Relaxed point defects in C2OS2 (P21/c)

Each is one defect in a periodic cell, named by the atoms that it adds and removes. Nearby atoms may have rearranged, and its site needn't be the most stable one. Unless it was free, the lattice is the bulk crystal's, which may come from another functional.

Cl in place of one S atom (C24ClO12S23, charge -1), loosely relaxed in HSE06:
60
Lattice="-5.6468 0 7.9016 -5.8957 0 -8.0624 0 -10.6993 0" pbc="T T T"
C -5.876 -10.063 -7.815
S -5.353 -1.887 -7.286
S -5.26 -9.828 -6.231
C -4.807 -0.813 -5.997
O -4.186 -1.203 -5.035
S -7.495 -7.306 -4.85
S -3.668 -7.286 -4.655
C -6.781 -4.832 -4.575
Cl -6.173 -3.368 -3.964
C -6.779 -6.014 -3.907
C -2.989 -5.974 -3.788
O -5.476 -9.625 -3.262
O -9.353 -9.424 -3.08
S -6.238 -6.383 -2.348
C -4.924 -9.931 -2.236
S -9.925 -6.075 -2.201
S -2.339 -6.084 -2.206
C -8.755 -9.836 -2.111
C -9.509 -4.367 -2.083
C -1.793 -4.414 -2.137
S -4.459 -0.899 -1.892
S -8.325 -0.836 -1.881
O -1.175 -3.952 -1.202
O -8.989 -3.875 -1.11
C -5.594 -3.978 -1.035
S -4.506 -8.787 -0.949
O -4.455 -4.008 -0.944
S -8.226 -8.796 -0.798
S -0.575 -8.803 -0.755
C -7.723 -0.623 -0.283
C -3.872 -0.582 -0.311
C -3.87 -9.998 0.108
C -7.673 -10.063 0.208
S -7.127 -1.886 0.723
S -3.273 -1.78 0.767
O -10.328 -6.804 0.873
O -2.742 -6.833 0.881
O -6.465 -6.837 1.099
S -3.304 -9.681 1.702
S -7.053 -9.842 1.792
C -2.091 -6.385 1.814
C -9.738 -6.342 1.827
S -9.212 -4.66 1.906
S -1.557 -4.725 1.898
C -5.856 -6.366 2.032
C -6.632 -0.827 2.04
S -5.38 -4.669 2.11
C -2.896 -0.652 2.072
O -6.044 -1.227 3.021
O -2.385 -1.002 3.108
S -5.346 -7.305 3.432
C -8.615 -4.769 3.509
C -4.697 -4.762 3.678
C -4.68 -5.97 4.28
S -7.927 -3.455 4.37
S -4.044 -3.436 4.544
O -7.316 -9.458 4.848
C -6.732 -9.856 5.832
S -6.312 -0.847 6.085
C -5.689 -0.626 7.671

F in place of one O atom (C24FO11S24, charge +1), loosely relaxed in r2SCAN+rVV10:
60
Lattice="-5.6468 0 7.9016 -5.8957 0 -8.0624 0 -10.6993 0" pbc="T T T"
C -5.853 -10.023 -7.831
S -5.354 -1.877 -7.304
S -5.166 -9.796 -6.266
C -4.799 -0.812 -5.989
O -8.034 -1.314 -5.062
O -4.228 -1.208 -4.988
S -3.526 -7.293 -4.671
S -7.448 -7.273 -4.592
C -6.844 -4.701 -4.425
C -2.914 -5.952 -3.777
C -6.811 -5.895 -3.774
S -6.191 -3.331 -3.61
O -9.373 -9.429 -3.146
F -5.325 -9.409 -3.087
C -8.789 -9.852 -2.167
S -10.013 -6.078 -2.224
S -2.282 -6.064 -2.177
S -6.15 -5.941 -2.178
C -5.655 -4.229 -2.181
C -9.555 -4.359 -2.147
C -4.76 -9.874 -1.995
C -1.852 -4.339 -2.048
S -8.421 -0.875 -1.926
S -4.509 -0.83 -1.84
O -5.032 -3.711 -1.267
O -8.952 -3.878 -1.205
O -1.277 -3.869 -1.086
S -8.199 -8.801 -0.849
S -4.341 -8.813 -0.755
S -0.566 -8.746 -0.753
C -7.752 -0.67 -0.347
C -3.9 -0.673 -0.242
C -7.631 -10.102 0.137
C -3.799 -10.095 0.258
S -7.185 -1.974 0.633
S -3.307 -1.967 0.716
O -6.276 -6.934 0.91
O -10.365 -6.788 0.914
O -2.677 -6.895 1.095
S -6.982 -9.902 1.726
S -3.153 -9.874 1.837
C -9.744 -6.321 1.85
C -5.776 -6.429 1.901
C -2.064 -6.382 2.015
S -5.403 -4.694 2.019
S -1.586 -4.669 2.035
S -9.278 -4.608 1.954
C -6.605 -0.926 1.953
C -2.747 -0.902 2.041
O -6.003 -1.349 2.921
S -5.33 -7.351 3.352
C -8.623 -4.722 3.547
C -4.8 -4.77 3.634
C -4.751 -5.989 4.237
S -8.006 -3.381 4.441
S -4.19 -3.41 4.506
O -7.472 -9.411 4.912
C -6.813 -9.81 5.857
S -6.378 -0.818 6.09
C -5.705 -0.599 7.666

F in place of one O atom (C24FO11S24, charge -1), loosely relaxed in r2SCAN+rVV10:
60
Lattice="-5.6468 0 7.9016 -5.8957 0 -8.0624 0 -10.6993 0" pbc="T T T"
C -5.899 -10.07 -7.735
S -5.305 -9.988 -6.119
C -4.823 -0.999 -6.033
O -7.867 -1.388 -5.229
S -7.563 -7.181 -5.056
O -4.243 -1.484 -5.082
S -3.585 -7.307 -4.81
C -6.882 -4.7 -4.452
C -6.908 -5.982 -3.997
C -3.013 -6.028 -3.807
S -6.245 -3.483 -3.416
O -7.369 -9.111 -3.266
S -2.485 -3.484 -3.302
F -4.902 -9.325 -2.958
S -6.313 -6.271 -2.402
C -7.164 -9.654 -2.173
S -2.427 -6.252 -2.202
C -5.796 -4.59 -2.103
C -9.577 -4.529 -2.05
C -1.976 -4.548 -1.974
S -8.067 -0.791 -1.949
C -5.548 -9.846 -1.818
S -4.983 -0.872 -1.677
O -5.2 -4.231 -1.105
O -8.992 -4.185 -1.043
O -1.371 -4.14 -0.999
S -8.08 -8.804 -0.652
S -0.638 -8.732 -0.552
S -4.953 -8.848 -0.399
C -3.988 -0.623 -0.289
C -7.845 -0.716 -0.24
C -3.977 -10.097 0.291
C -7.844 -10.183 0.352
S -10.945 -1.932 0.431
S -3.213 -1.92 0.544
O -2.672 -6.412 0.707
S -7.213 -2.034 0.692
O -10.296 -6.672 0.756
O -6.473 -6.316 0.773
C -9.727 -6.258 1.749
C -2.075 -6.058 1.709
S -3.208 -9.963 1.836
C -5.877 -5.98 1.771
C -2.665 -0.953 1.932
S -7.231 -10.08 1.966
S -9.31 -4.549 1.994
S -1.559 -4.387 2.015
S -5.378 -4.309 2.088
C -6.73 -1.068 2.097
S -5.438 -7.114 3.086
O -6.138 -1.518 3.069
C -8.711 -4.762 3.597
C -4.795 -4.612 3.681
C -4.805 -5.896 4.132
S -4.135 -3.397 4.714
O -7.307 -9.193 4.948
S -4.186 -6.212 5.711
C -6.757 -9.677 5.919
S -6.288 -0.687 6.018
C -5.665 -0.585 7.62

F in place of one O atom (C24FO11S24, atomic moments summing to 0.6 μB), loosely relaxed in r2SCAN+rVV10:
60
Lattice="-5.6468 0 7.9016 -5.8957 0 -8.0624 0 -10.6993 0" pbc="T T T"
C -5.854 -10.064 -7.84
S -5.166 -9.881 -6.269
C -4.766 -0.902 -6.055
O -8.007 -1.317 -5.084
O -4.162 -1.331 -5.09
S -7.429 -7.271 -4.684
S -3.546 -7.274 -4.684
C -6.812 -4.718 -4.355
C -6.795 -5.949 -3.778
C -2.934 -5.95 -3.764
S -6.161 -3.398 -3.455
F -5.234 -9.416 -3.192
O -9.363 -9.382 -3.131
S -9.996 -6.097 -2.251
C -8.777 -9.812 -2.154
S -6.155 -6.087 -2.184
S -2.301 -6.086 -2.166
C -9.526 -4.386 -2.122
C -5.636 -4.387 -2.072
C -1.838 -4.373 -2.025
C -5.128 -9.911 -1.933
S -4.573 -0.879 -1.858
S -8.371 -0.827 -1.936
O -8.923 -3.932 -1.167
O -5.005 -3.949 -1.129
O -1.241 -3.92 -1.066
S -8.233 -8.785 -0.806
S -4.421 -8.803 -0.76
S -0.56 -8.763 -0.735
C -3.89 -0.664 -0.285
C -7.735 -0.643 -0.344
C -7.645 -10.083 0.162
C -3.795 -10.096 0.203
S -10.996 -1.925 0.514
S -7.121 -1.94 0.61
S -3.287 -1.952 0.688
O -10.314 -6.738 0.879
O -6.496 -6.76 0.98
O -2.622 -6.752 1.013
S -6.979 -9.892 1.74
S -3.14 -9.89 1.785
C -9.712 -6.286 1.835
C -5.883 -6.309 1.93
C -6.561 -0.907 1.946
C -2.023 -6.299 1.969
S -9.254 -4.572 1.975
S -5.413 -4.596 2.048
C -2.722 -0.903 2.011
S -1.54 -4.592 2.104
O -5.958 -1.334 2.914
S -5.358 -7.298 3.313
C -8.623 -4.712 3.573
C -4.772 -4.732 3.643
C -4.732 -5.967 4.213
S -8.002 -3.389 4.487
S -4.149 -3.404 4.551
O -7.376 -9.364 4.863
C -6.776 -9.794 5.83
S -6.373 -0.811 6.042
C -5.707 -0.625 7.622

F in place of one O atom (C24FO11S24, charge +1), relaxed in HSE06:
60
Lattice="-5.6468 0 7.9016 -5.8957 0 -8.0624 0 -10.6993 0" pbc="T T T"
C -5.852 -10.016 -7.835
S -5.362 -1.85 -7.282
S -5.189 -9.784 -6.271
C -4.847 -0.784 -5.974
O -4.302 -1.174 -4.963
S -3.515 -7.265 -4.705
S -7.435 -7.272 -4.626
C -6.836 -4.726 -4.418
C -6.813 -5.916 -3.78
C -2.923 -5.942 -3.787
S -6.205 -3.366 -3.586
O -9.301 -9.438 -3.16
F -5.266 -9.403 -3.1
C -8.74 -9.859 -2.174
S -10.041 -6.085 -2.227
S -2.317 -6.072 -2.186
S -6.177 -5.962 -2.184
C -5.703 -4.262 -2.162
C -9.61 -4.378 -2.122
C -4.726 -9.871 -2.005
C -1.916 -4.359 -2.034
S -8.387 -0.867 -1.922
S -4.485 -0.817 -1.84
O -9.043 -3.895 -1.166
O -5.105 -3.748 -1.238
O -1.376 -3.893 -1.057
S -8.19 -8.811 -0.86
S -4.326 -8.827 -0.76
C -7.742 -0.661 -0.342
C -3.891 -0.664 -0.246
C -7.634 -10.099 0.136
C -3.798 -10.094 0.254
S -3.327 -1.952 0.725
S -7.187 -1.946 0.653
O -6.22 -6.925 0.896
O -10.282 -6.75 0.872
O -2.597 -6.885 1.059
S -7.008 -9.898 1.724
S -3.184 -9.886 1.835
C -9.688 -6.29 1.821
C -5.737 -6.422 1.89
C -2.011 -6.376 1.992
S -5.378 -4.703 2.024
S -1.555 -4.675 2.04
S -9.239 -4.591 1.951
C -6.639 -0.905 1.969
C -2.79 -0.9 2.048
O -6.059 -1.325 2.944
O -2.211 -1.319 3.016
S -5.317 -7.342 3.331
C -8.615 -4.718 3.548
C -4.794 -4.78 3.637
C -4.752 -5.993 4.23
S -8.018 -3.393 4.463
S -4.209 -3.438 4.534
O -7.403 -9.43 4.894
C -6.765 -9.825 5.847
S -6.344 -0.819 6.095
S -6.198 -8.756 7.127
C -5.693 -0.586 7.67

F in place of one O atom (C24FO11S24, atomic moments summing to 0.6 μB), relaxed in HSE06:
60
Lattice="-5.6468 0 7.9016 -5.8957 0 -8.0624 0 -10.6993 0" pbc="T T T"
C -5.856 -10.068 -7.842
S -5.18 -9.884 -6.274
C -4.798 -0.892 -6.055
O -4.208 -1.321 -5.089
S -7.426 -7.26 -4.691
S -3.545 -7.259 -4.689
C -6.808 -4.725 -4.354
C -6.8 -5.947 -3.781
C -2.939 -5.945 -3.764
S -6.165 -3.415 -3.448
F -5.189 -9.42 -3.197
O -9.32 -9.395 -3.133
S -10.011 -6.093 -2.255
C -8.75 -9.824 -2.154
S -6.173 -6.085 -2.188
S -2.318 -6.083 -2.169
C -9.552 -4.395 -2.124
C -5.668 -4.398 -2.07
C -1.867 -4.383 -2.028
C -5.085 -9.917 -1.941
S -4.556 -0.876 -1.853
S -8.363 -0.827 -1.929
O -8.961 -3.942 -1.169
O -5.051 -3.961 -1.125
O -1.284 -3.932 -1.067
S -8.225 -8.799 -0.819
S -4.407 -8.815 -0.768
S -0.552 -8.778 -0.744
C -3.893 -0.658 -0.279
C -7.734 -0.639 -0.343
C -7.648 -10.087 0.157
C -3.802 -10.098 0.204
S -11.006 -1.913 0.524
S -7.133 -1.924 0.622
S -3.297 -1.935 0.701
O -10.273 -6.73 0.878
O -6.455 -6.75 0.974
O -2.58 -6.743 1.014
S -6.994 -9.895 1.733
S -3.153 -9.892 1.781
C -9.686 -6.277 1.836
C -5.856 -6.3 1.925
C -6.592 -0.896 1.949
C -1.994 -6.29 1.971
S -9.237 -4.579 1.98
C -2.748 -0.891 2.013
S -5.393 -4.603 2.052
S -1.523 -4.596 2.108
O -6.002 -1.321 2.918
O -2.15 -1.304 2.981
S -5.356 -7.279 3.304
C -8.618 -4.717 3.576
C -4.766 -4.735 3.645
C -4.736 -5.96 4.212
S -8.002 -3.403 4.493
S -4.149 -3.417 4.556
O -7.332 -9.375 4.862
C -6.747 -9.803 5.83
S -6.361 -0.809 6.049
C -5.705 -0.621 7.625

F in place of one O atom (C24FO11S24, charge -1), loosely relaxed in HSE06:
60
Lattice="-5.6468 0 7.9016 -5.8957 0 -8.0624 0 -10.6993 0" pbc="T T T"
C -5.887 -10.073 -7.748
S -5.306 -9.987 -6.137
C -4.852 -0.988 -6.041
O -4.294 -1.475 -5.084
S -7.555 -7.193 -5.048
S -3.569 -7.292 -4.805
C -6.884 -4.72 -4.454
C -6.912 -5.991 -3.996
C -3.016 -6.008 -3.81
S -6.264 -3.5 -3.419
O -7.387 -9.119 -3.261
S -2.511 -3.473 -3.318
F -4.928 -9.335 -2.964
S -6.328 -6.271 -2.405
C -7.17 -9.674 -2.171
S -2.436 -6.207 -2.207
C -5.834 -4.6 -2.113
C -9.6 -4.534 -2.028
C -2.01 -4.512 -1.991
S -8.024 -0.76 -1.943
C -5.556 -9.847 -1.835
S -4.986 -0.862 -1.689
O -5.256 -4.236 -1.114
O -9.031 -4.179 -1.022
O -1.425 -4.086 -1.019
S -8.042 -8.816 -0.672
S -0.6 -8.739 -0.574
S -4.965 -8.863 -0.422
C -4 -0.614 -0.301
C -7.804 -0.702 -0.24
C -7.807 -10.179 0.347
C -3.988 -10.096 0.273
S -10.952 -1.924 0.438
S -3.239 -1.9 0.545
O -2.622 -6.44 0.711
S -7.187 -2.007 0.698
O -10.246 -6.686 0.764
O -6.436 -6.36 0.814
C -2.046 -6.082 1.717
S -3.233 -9.942 1.817
C -9.693 -6.26 1.754
C -5.851 -6.012 1.807
C -2.73 -0.929 1.923
S -7.218 -10.069 1.96
S -9.298 -4.561 1.985
S -1.551 -4.42 2.015
S -5.366 -4.349 2.114
C -6.741 -1.05 2.102
O -2.069 -1.369 2.838
S -5.416 -7.125 3.113
O -6.164 -1.5 3.075
C -8.717 -4.755 3.588
C -4.786 -4.636 3.703
C -4.793 -5.909 4.155
S -4.139 -3.423 4.735
O -7.221 -9.193 4.935
S -4.181 -6.205 5.732
C -6.692 -9.682 5.909
S -6.257 -0.685 6.016
C -5.654 -0.583 7.618

One interstitial Zn atom (C24O12S24Zn, charge +2), loosely relaxed in r2SCAN+rVV10:
61
Lattice="-5.6468 0 7.9016 -5.8957 0 -8.0624 0 -10.6993 0" pbc="T T T"
C -5.939 -10.203 -7.699
S -5.35 -2.035 -7.118
S -5.325 -9.911 -6.116
C -4.815 -0.899 -5.846
O -4.168 -1.246 -4.88
S -7.457 -7.372 -4.652
S -3.618 -7.273 -4.53
C -6.78 -4.82 -4.481
C -6.803 -6.01 -3.823
C -2.97 -5.914 -3.688
S -6.148 -3.451 -3.643
O -5.649 -9.442 -3.118
C -8.85 -9.988 -2.246
C -5.026 -9.832 -2.153
S -6.22 -6.06 -2.202
C -9.532 -4.361 -2.221
C -5.727 -4.35 -2.165
S -2.351 -5.973 -2.079
C -1.762 -4.295 -2.066
S -8.422 -0.948 -1.952
S -4.573 -0.843 -1.918
O -8.952 -3.873 -1.272
O -5.166 -3.841 -1.21
O -1.144 -3.814 -1.132
S -8.422 -8.845 -1.008
S -4.472 -8.753 -0.844
C -7.793 -0.647 -0.377
C -3.944 -0.612 -0.332
C -0.078 -0.797 -0.079
C -7.787 -10.046 0.039
C -3.889 -10.037 0.149
S -3.319 -1.917 0.622
S -7.068 -1.838 0.654
O -10.177 -6.903 0.902
O -6.532 -6.804 0.901
O -2.689 -6.959 1.047
S -7.164 -9.739 1.608
S -3.179 -9.811 1.711
C -5.908 -6.329 1.823
C -6.538 -0.657 1.821
C -9.635 -6.392 1.863
S -9.126 -4.687 1.921
S -5.253 -4.69 1.872
C -2.057 -6.462 1.967
S -1.504 -4.774 1.969
C -2.772 -0.895 1.951
O -5.729 -0.899 2.75
O -2.178 -1.268 2.931
Zn -4.934 -9.814 3.434
S -5.622 -7.237 3.362
C -4.663 -4.798 3.494
C -8.556 -4.729 3.549
C -4.768 -5.974 4.168
S -3.985 -3.462 4.34
S -7.861 -3.382 4.374
O -6.571 -9.643 4.65
O -3.545 -9.604 4.783
C -6.358 -10.05 5.821
S -4.225 -6.045 5.805
S -6.209 -1.04 6.188
S -6.144 -8.957 7.156

One interstitial Zn atom (C24O12S24Zn), loosely relaxed in r2SCAN+rVV10:
61
Lattice="-5.6468 0 7.9016 -5.8957 0 -8.0624 0 -10.6993 0" pbc="T T T"
C -5.789 -10.134 -7.781
S -5.477 -2.031 -7.427
S -5.122 -10.061 -6.191
C -4.847 -1.109 -6.055
S -7.48 -4.24 -5.84
S -7.029 -7.112 -5.204
O -4.297 -1.624 -5.095
C -7.035 -4.639 -4.218
C -3.153 -4.621 -4.238
C -6.817 -5.956 -3.94
C -2.879 -5.854 -3.729
S -2.728 -3.253 -3.279
O -6.082 -9.544 -3.059
S -6.492 -3.463 -3.067
S -9.916 -6.375 -2.395
S -6.093 -6.326 -2.42
S -2.17 -5.957 -2.162
C -8.925 -9.803 -2.13
C -9.769 -4.631 -2.089
C -5.545 -9.643 -1.971
C -2.023 -4.186 -1.952
S -8.546 -0.833 -2.031
C -5.83 -4.639 -1.919
S -4.399 -0.378 -1.79
O -9.243 -4.181 -1.088
O -1.505 -3.651 -0.99
O -5.265 -4.351 -0.885
S -8.434 -8.886 -0.688
Zn -5.468 -8.267 -0.536
C -7.871 -0.76 -0.447
C -3.824 -0.272 -0.136
S -3.337 -8.186 0.133
C -7.799 -10.244 0.157
O -1.302 -6.107 0.402
S -7.234 -2.117 0.4
C -3.421 -9.87 0.566
O -6.3 -6.938 0.738
S -3.592 -1.813 0.662
O -9.937 -6.794 0.797
C -1.301 -5.862 1.582
S -7.104 -10.165 1.737
C -5.784 -6.479 1.794
C -9.505 -6.284 1.814
C -6.702 -1.204 1.825
S -5.658 -4.77 2.084
S -9.432 -4.53 2.061
S -2.83 -10.149 2.172
C -2.884 -1.191 2.154
O -6.138 -1.708 2.775
S -5.13 -7.482 3.044
O -2.493 -1.88 3.094
S -8.916 -7.229 3.2
C -4.958 -4.927 3.65
C -4.693 -6.192 4.092
S -4.544 -3.613 4.685
O -7.067 -9.141 4.877
O -3.607 -9.293 4.991
C -6.575 -9.668 5.859
S -6.401 -0.727 6.041
S -5.964 -8.761 7.247
C -5.742 -0.664 7.633

One interstitial Zn atom (C24O12S24Zn, charge +1, atomic moments summing to 0.6 μB), loosely relaxed in r2SCAN+rVV10:
61
Lattice="-5.6468 0 7.9016 -5.8957 0 -8.0624 0 -10.6993 0" pbc="T T T"
C -5.847 -10.168 -7.689
S -5.293 -2.005 -7.143
S -5.211 -9.911 -6.11
C -4.743 -0.909 -5.849
O -7.961 -1.284 -5.135
O -4.106 -1.284 -4.886
S -7.512 -7.353 -4.669
S -3.65 -7.27 -4.524
C -6.784 -4.814 -4.456
C -6.837 -6.014 -3.819
C -3.014 -5.922 -3.659
S -6.14 -3.476 -3.579
O -5.629 -9.482 -3.099
C -8.842 -10.017 -2.308
S -6.274 -6.101 -2.193
C -9.554 -4.36 -2.222
C -4.999 -9.877 -2.137
S -2.387 -6.014 -2.055
C -5.736 -4.406 -2.116
C -1.781 -4.34 -2.034
S -8.426 -0.98 -1.997
S -4.553 -0.883 -1.901
O -8.962 -3.92 -1.255
O -5.162 -3.926 -1.155
S -8.404 -8.884 -1.055
O -1.146 -3.882 -1.101
S -4.429 -8.806 -0.83
C -7.809 -0.681 -0.42
C -3.896 -0.665 -0.326
C -7.778 -10.088 0.001
C -3.822 -10.09 0.151
S -7.14 -1.892 0.627
S -3.252 -1.939 0.642
O -6.489 -6.642 0.784
O -10.187 -6.871 0.907
O -2.697 -6.884 1.018
S -7.084 -9.767 1.571
S -3.129 -9.868 1.717
C -5.913 -6.186 1.75
C -6.573 -0.748 1.8
C -9.651 -6.373 1.88
S -5.259 -4.542 1.86
C -2.665 -0.898 1.944
C -2.073 -6.415 1.953
S -9.134 -4.67 1.957
S -1.492 -4.733 1.992
O -5.836 -1.052 2.765
S -5.658 -7.132 3.249
Zn -5.071 -9.878 3.457
C -4.715 -4.689 3.49
C -8.583 -4.731 3.591
C -4.855 -5.883 4.126
S -7.87 -3.395 4.424
S -3.989 -3.404 4.372
O -6.685 -9.565 4.724
O -3.501 -9.641 4.696
S -4.286 -6.027 5.751
C -6.45 -9.98 5.891
S -6.25 -0.985 6.212
S -6.112 -8.9 7.221
C -5.665 -0.752 7.817

One interstitial N atom (C24NO12S24, charge -3), loosely relaxed in r2SCAN+rVV10:
61
Lattice="-5.6468 0 7.9016 -5.8957 0 -8.0624 0 -10.6993 0" pbc="T T T"
C -5.854 -10.115 -7.959
S -5.199 -9.823 -6.389
C -4.784 -0.817 -6.05
S -7.31 -4.564 -6.023
O -4.189 -1.186 -5.052
S -7.478 -7.21 -4.68
S -3.687 -7.223 -4.388
C -6.889 -4.653 -4.359
C -6.952 -5.861 -3.74
C -3.088 -5.866 -3.522
S -6.191 -3.334 -3.505
O -5.478 -9.717 -3.44
O -9.083 -9.63 -3.302
C -4.9 -10.038 -2.411
C -8.612 -9.984 -2.242
S -6.331 -5.972 -2.133
C -5.753 -4.292 -2.066
S -10.047 -5.851 -1.974
C -9.417 -4.223 -1.964
S -4.471 -1.014 -2.025
S -2.478 -5.955 -1.922
C -1.858 -4.301 -1.906
S -8.271 -0.982 -1.846
S -4.547 -8.871 -1.127
O -8.683 -3.762 -1.076
O -5.144 -3.837 -1.121
O -1.243 -3.827 -0.952
S -8.212 -8.84 -0.935
C -3.92 -0.652 -0.433
C -7.676 -0.662 -0.253
C -3.931 -10.053 -0.019
C -7.636 -10.062 0.148
S -10.973 -1.941 0.595
S -3.319 -1.859 0.636
O -1.797 -6.846 0.767
S -7.064 -1.894 0.813
N -4.621 -7.327 0.878
C -5.799 -7.134 0.909
O -7.01 -7.002 0.872
O -10.251 -6.827 1.062
S -3.339 -9.72 1.574
S -7.047 -9.739 1.739
C -1.627 -6.319 1.838
C -2.782 -0.691 1.861
C -9.689 -6.331 2.025
S -9.108 -4.658 2.058
C -6.612 -0.72 2.095
S -5.499 -4.262 2.285
O -2.137 -1.039 2.839
O -6.045 -1.031 3.122
C -8.636 -4.691 3.71
C -4.902 -4.67 3.825
S -5.737 -7.333 4.131
C -4.98 -5.864 4.534
S -7.881 -3.382 4.518
S -4.047 -3.368 4.662
O -7.423 -9.716 4.756
C -6.736 -10.027 5.707
S -6.326 -1.015 6.046
S -6.05 -8.864 6.872
C -5.696 -0.716 7.616

One interstitial N atom (C24NO12S24, charge +1), loosely relaxed in r2SCAN+rVV10:
61
Lattice="-5.6468 0 7.9016 -5.8957 0 -8.0624 0 -10.6993 0" pbc="T T T"
C -5.886 -10.007 -8.046
S -5.605 -1.892 -7.52
S -5.145 -9.827 -6.503
C -4.896 -0.87 -6.235
O -4.298 -1.318 -5.28
O -8.058 -1.436 -4.892
S -7.167 -7.235 -4.499
C -6.805 -4.626 -4.246
C -2.92 -5.95 -3.916
O -5.825 -9.902 -3.571
C -6.633 -5.836 -3.646
S -6.238 -3.238 -3.395
O -9.393 -9.404 -3.064
N -5.325 -9.044 -2.794
S -9.868 -6.152 -2.26
S -2.227 -6.052 -2.338
C -8.805 -9.872 -2.107
S -5.932 -5.877 -2.071
C -9.559 -4.408 -2.133
C -1.977 -4.297 -2.147
C -5.612 -4.133 -2.001
S -8.617 -0.913 -1.844
C -4.695 -9.61 -1.73
S -4.65 -0.62 -1.557
O -8.981 -3.903 -1.186
O -1.453 -3.802 -1.166
O -5.024 -3.599 -1.073
S -8.052 -8.863 -0.843
S -4.004 -8.646 -0.507
C -7.814 -0.764 -0.328
C -3.892 -0.547 -0.031
C -7.548 -10.193 0.123
C -3.598 -9.973 0.473
S -7.323 -2.091 0.651
O -10.326 -6.819 0.759
O -6.253 -7.047 0.941
S -3.394 -1.905 0.877
O -2.471 -6.895 1.23
S -6.806 -10.049 1.666
C -9.743 -6.336 1.714
C -5.749 -6.524 1.923
S -9.445 -4.593 1.885
C -6.595 -1.095 1.924
S -2.866 -9.867 2.014
S -5.492 -4.773 2.072
C -1.899 -6.352 2.164
S -1.605 -4.6 2.234
C -2.698 -0.935 2.212
O -5.994 -1.555 2.878
S -9.096 -7.302 3.053
S -5.175 -7.444 3.322
C -8.748 -4.708 3.457
C -4.827 -4.842 3.663
C -4.649 -6.072 4.22
S -8.215 -3.35 4.376
S -4.306 -3.468 4.564
O -7.506 -9.277 4.725
C -6.885 -9.722 5.67
S -6.604 -0.763 5.916
S -6.185 -8.699 6.953
C -5.875 -0.581 7.464

One interstitial N atom (C24NO12S24, charge -2, atomic moments summing to 0.6 μB), loosely relaxed in r2SCAN+rVV10:
61
Lattice="-5.6468 0 7.9016 -5.8957 0 -8.0624 0 -10.6993 0" pbc="T T T"
C -5.837 -10.124 -7.921
S -5.22 -9.852 -6.332
S -7.247 -4.483 -5.999
C -4.771 -0.848 -6.045
O -4.176 -1.237 -5.055
S -7.465 -7.166 -4.717
S -3.756 -7.279 -4.417
C -6.83 -4.629 -4.338
C -6.915 -5.848 -3.745
C -3.104 -5.957 -3.533
O -5.478 -9.758 -3.434
S -6.131 -3.337 -3.448
O -9.171 -9.538 -3.296
C -4.9 -10.068 -2.404
C -8.662 -9.91 -2.259
S -6.319 -5.999 -2.131
S -10.023 -5.846 -1.999
C -5.733 -4.322 -2.017
C -9.388 -4.216 -2.012
S -4.409 -1.029 -2.015
S -2.595 -6.07 -1.892
S -8.238 -0.902 -1.923
C -1.93 -4.429 -1.844
S -4.588 -8.888 -1.123
O -5.137 -3.891 -1.052
O -8.678 -3.755 -1.119
S -8.258 -8.803 -0.926
O -1.328 -3.971 -0.884
C -3.881 -0.646 -0.422
C -7.675 -0.622 -0.315
C -3.942 -10.049 -0.009
C -7.665 -10.036 0.134
S -10.914 -1.942 0.554
S -3.241 -1.832 0.649
O -1.827 -6.72 0.746
S -7.067 -1.859 0.734
N -4.646 -7.324 0.891
C -5.826 -7.133 0.91
O -7.035 -6.99 0.881
O -10.25 -6.821 1.022
S -3.362 -9.704 1.587
S -7.11 -9.756 1.745
C -1.619 -6.227 1.826
C -2.773 -0.658 1.898
C -9.694 -6.355 2
S -9.104 -4.683 2.072
C -6.682 -0.743 2.075
S -5.387 -4.308 2.24
O -2.144 -0.989 2.89
O -6.165 -1.101 3.114
C -8.612 -4.774 3.718
C -4.818 -4.632 3.765
S -5.689 -7.246 4.029
C -4.924 -5.85 4.495
S -7.899 -3.48 4.591
S -3.981 -3.33 4.609
O -7.42 -9.642 4.792
C -6.749 -9.99 5.741
S -6.269 -0.978 6.016
S -6.149 -8.876 6.987
C -5.638 -0.708 7.592

One interstitial N atom (C24NO12S24, atomic moments summing to 0.6 μB), loosely relaxed in r2SCAN+rVV10:
61
Lattice="-5.6468 0 7.9016 -5.8957 0 -8.0624 0 -10.6993 0" pbc="T T T"
C -5.85 -10.044 -7.802
S -5.194 -9.881 -6.215
C -4.741 -0.892 -6.047
S -7.37 -4.549 -5.899
O -7.929 -1.253 -5.091
O -4.125 -1.33 -5.094
S -3.759 -7.283 -4.54
S -7.474 -7.19 -4.528
C -6.783 -4.644 -4.281
C -3.013 -5.968 -3.713
C -6.819 -5.851 -3.654
S -6.076 -3.317 -3.441
O -5.644 -9.269 -2.94
C -8.834 -9.878 -2.172
C -9.634 -4.433 -2.217
S -2.38 -6.072 -2.112
S -6.18 -5.949 -2.051
C -4.998 -9.691 -2.001
C -1.839 -4.378 -2.047
C -5.567 -4.273 -2.033
S -8.378 -0.889 -1.991
S -4.481 -0.686 -1.867
O -9.053 -4.047 -1.226
O -1.219 -3.919 -1.104
O -4.879 -3.815 -1.14
S -8.307 -8.867 -0.817
S -0.596 -8.739 -0.665
S -4.462 -8.673 -0.637
C -7.737 -0.711 -0.4
C -3.797 -0.518 -0.293
C -7.669 -10.16 0.138
C -3.772 -9.975 0.262
S -7.117 -2.038 0.513
S -10.931 -1.905 0.494
S -3.11 -1.803 0.62
O -10.468 -6.799 0.979
O -2.628 -6.701 1.145
O -7.116 -7.371 1.172
N -5.945 -5.447 1.166
S -7.001 -10.029 1.728
C -6.291 -6.621 1.69
S -5.075 -4.279 1.823
S -3.129 -9.807 1.856
C -9.844 -6.342 1.919
C -6.571 -1.031 1.88
S -9.276 -4.654 1.973
C -2.637 -0.808 2.011
C -2.018 -6.243 2.094
O -5.959 -1.466 2.842
S -5.499 -7.304 3.202
C -4.763 -4.652 3.464
C -8.614 -4.759 3.563
C -4.881 -5.909 4.013
S -7.929 -3.425 4.421
S -4.139 -3.389 4.466
O -3.542 -9.441 4.927
O -7.433 -9.319 4.94
S -4.347 -6.099 5.648
C -6.798 -9.751 5.882
S -6.317 -0.758 6.039
C -5.653 -0.593 7.623
